Relaxed point defects in BaCaH4 (Pnma)

Each is one defect in a periodic cell, named by the atoms that it adds and removes. Nearby atoms may have rearranged, and its site needn't be the most stable one. Unless it was free, the lattice is the bulk crystal's, which may come from another functional.

One Ba vacancy (Ba15Ca16H64), relaxed in r2SCAN:
95
Lattice="0 -11.5225 0 6.9678 -5.7612 -8.8327 0 11.5225 17.6654" pbc="T T T"
H 4.437 -7.053 -5.559
Ca 6.695 -12.942 -5.477
H 6.721 -10.607 -5.536
H 6.444 -5.003 -5.347
Ca 6.92 -7.131 -5.203
H 5.752 -2.746 -3.845
H 5.804 -8.519 -3.615
Ba 2.849 -6.877 -3.402
Ba 2.757 -12.892 -3.317
H 2.659 -4.118 -3.256
H 2.59 -10.053 -3.088
H 5.035 -11.309 -2.98
H 5.038 -5.549 -2.765
H 6.587 -4.074 -1.34
H 4.115 -2.067 -1.345
Ca 3.927 -10.076 -1.17
H 4.015 -7.844 -1.24
H 6.281 -9.949 -1.131
Ba 6.504 -7.176 -1.125
Ca 4.107 -4.245 -1.097
H 1.645 -2.74 -1.058
Ba 6.52 -1.356 -1.07
H 2.256 -11.684 -0.863
H 2.25 -5.871 -0.897
H 2.605 -9.153 0.513
H 4.671 0.123 0.55
H 5.11 -5.655 0.632
Ba 0.373 -4.353 0.581
Ca 3.154 -1.662 0.637
H 5.089 -2.931 0.671
Ca 3.256 -7.049 0.797
H 2.856 -4.038 0.898
H 0.828 -10.339 0.957
H 5.236 -8.374 1.328
H 1.022 -6.729 1.417
H 0.261 -10.42 1.451
H 0.955 -1.914 1.575
H 3.78 -6.726 2.919
Ba 3.641 1.4 2.851
H 4.079 -1.312 2.965
Ca 6.327 -7.068 3.112
H 6.346 -3.611 3.247
Ba 3.86 -3.99 3.263
H 6.125 0.696 3.522
Ca 6.754 -1.451 3.702
H 1.527 -8.586 3.896
H 1.78 0.032 3.881
H 5.262 -8.624 4.299
H 1.596 -2.828 4.296
H 5.286 -5.652 4.491
H 5.317 -2.667 5.225
Ca 0.49 1.426 5.316
Ba 3.325 -7.253 5.409
H 0.779 -6.51 5.411
H 2.879 -4.675 5.712
Ca 0.515 -4.289 5.666
H 0.614 -0.722 5.655
Ba 3.109 -1.266 5.755
H 3.048 1.558 5.859
H 6.017 -4.474 7.315
H 1.67 -2.984 7.29
H 5.871 2.331 7.282
H 4.048 4.651 7.826
Ca 3.594 -4.398 7.936
H 4.24 -2.282 7.909
Ba 6.754 -2.051 7.973
H 2.288 -0.062 8.015
Ca 3.826 1.719 8.126
Ba 6.529 4.767 8.354
H 1.8 -5.664 8.495
H 2.028 3.041 8.483
H 5.165 -0.047 8.734
Ca 3.375 -1.281 9.749
H 4.944 2.911 9.848
H 4.529 6.06 9.78
H 2.844 -3.447 9.93
Ba 0.584 1.508 9.996
H 0.785 -1.31 10.069
H 3.113 0.948 10.129
Ca 2.911 4.469 10.106
Ba 0.433 -4.238 10.174
H 0.436 4.462 10.256
H 5.519 -2.435 10.401
H 1.981 3.124 11.876
H 1.95 5.813 11.905
H 4.162 -1.097 12.029
Ba 4.173 7.372 12.052
H 1.06 -2.797 12.443
H 1.19 0.152 12.389
Ba 4.1 1.606 12.378
Ca 0.087 1.284 14.042
Ca 0.097 7.678 14.192
H 0.759 3.294 14.421
H 0.154 -1.215 14.528
H 0.162 5.509 14.68
